Relaxed crystal structures

NaMgAs (P4/nmm), relaxed in r2SCANh:
{"group": "P4/nmm", "origin": 2, "cell": {"a": 4.393, "c": 7.094}, "sites": [["Na", "2c", 0.25, 0.25, 0.3674], ["Mg", "2a", 0.75, 0.25, 0], ["As", "2c", 0.25, 0.25, 0.7848]]}

KMgAs (P4/nmm), relaxed in r2SCANh:
{"group": "P4/nmm", "origin": 2, "cell": {"a": 4.549, "c": 7.737}, "sites": [["K", "2c", 0.25, 0.25, 0.3574], ["Mg", "2a", 0.75, 0.25, 0], ["As", "2c", 0.25, 0.25, 0.8104]]}

KMgSb (P4/nmm), relaxed in r2SCANh:
{"group": "P4/nmm", "origin": 2, "cell": {"a": 4.821, "c": 8.226}, "sites": [["K", "2c", 0.25, 0.25, 0.3519], ["Mg", "2a", 0.75, 0.25, 0], ["Sb", "2c", 0.25, 0.25, 0.8013]]}

RbCaAs (P4/nmm), relaxed in r2SCANh:
{"group": "P4/nmm", "origin": 2, "cell": {"a": 5.145, "c": 7.936}, "sites": [["Rb", "2c", 0.25, 0.25, 0.3732], ["Ca", "2a", 0.75, 0.25, 0], ["As", "2c", 0.25, 0.25, 0.8153]]}

RbCaSb (P4/nmm), relaxed in r2SCANh:
{"group": "P4/nmm", "origin": 2, "cell": {"a": 5.388, "c": 8.493}, "sites": [["Rb", "2c", 0.25, 0.25, 0.3651], ["Ca", "2a", 0.75, 0.25, 0], ["Sb", "2c", 0.25, 0.25, 0.8051]]}

CsCaSb (P4/nmm), relaxed in r2SCANh:
{"group": "P4/nmm", "origin": 2, "cell": {"a": 5.447, "c": 8.819}, "sites": [["Cs", "2c", 0.25, 0.25, 0.3654], ["Ca", "2a", 0.75, 0.25, 0], ["Sb", "2c", 0.25, 0.25, 0.8151]]}

KCaSb (F-43m), relaxed in r2SCANh:
{"group": "F-43m", "cell": {"a": 7.765}, "sites": [["Sb", "4a", 0, 0, 0], ["Ca", "4c", 0.25, 0.25, 0.25], ["K", "4d", 0.75, 0.75, 0.75]]}

KCaSb (P4/nmm), relaxed in r2SCANh:
{"group": "P4/nmm", "origin": 2, "cell": {"a": 5.327, "c": 8.265}, "sites": [["K", "2c", 0.25, 0.25, 0.3672], ["Ca", "2a", 0.75, 0.25, 0], ["Sb", "2c", 0.25, 0.25, 0.7961]]}

KCaSb (Pnma), relaxed in r2SCANh:
{"group": "Pnma", "cell": {"a": 8.936, "b": 5.253, "c": 9.231}, "sites": [["K", "4c", 0.0122, 0.25, 0.6719], ["Ca", "4c", 0.1466, 0.25, 0.0782], ["Sb", "4c", 0.292, 0.25, 0.394]]}

KSrSb (Pnma), relaxed in r2SCANh:
{"group": "Pnma", "cell": {"a": 9.001, "b": 5.467, "c": 9.762}, "sites": [["K", "4c", 0.0148, 0.25, 0.6754], ["Sr", "4c", 0.1524, 0.25, 0.0816], ["Sb", "4c", 0.2821, 0.25, 0.3989]]}
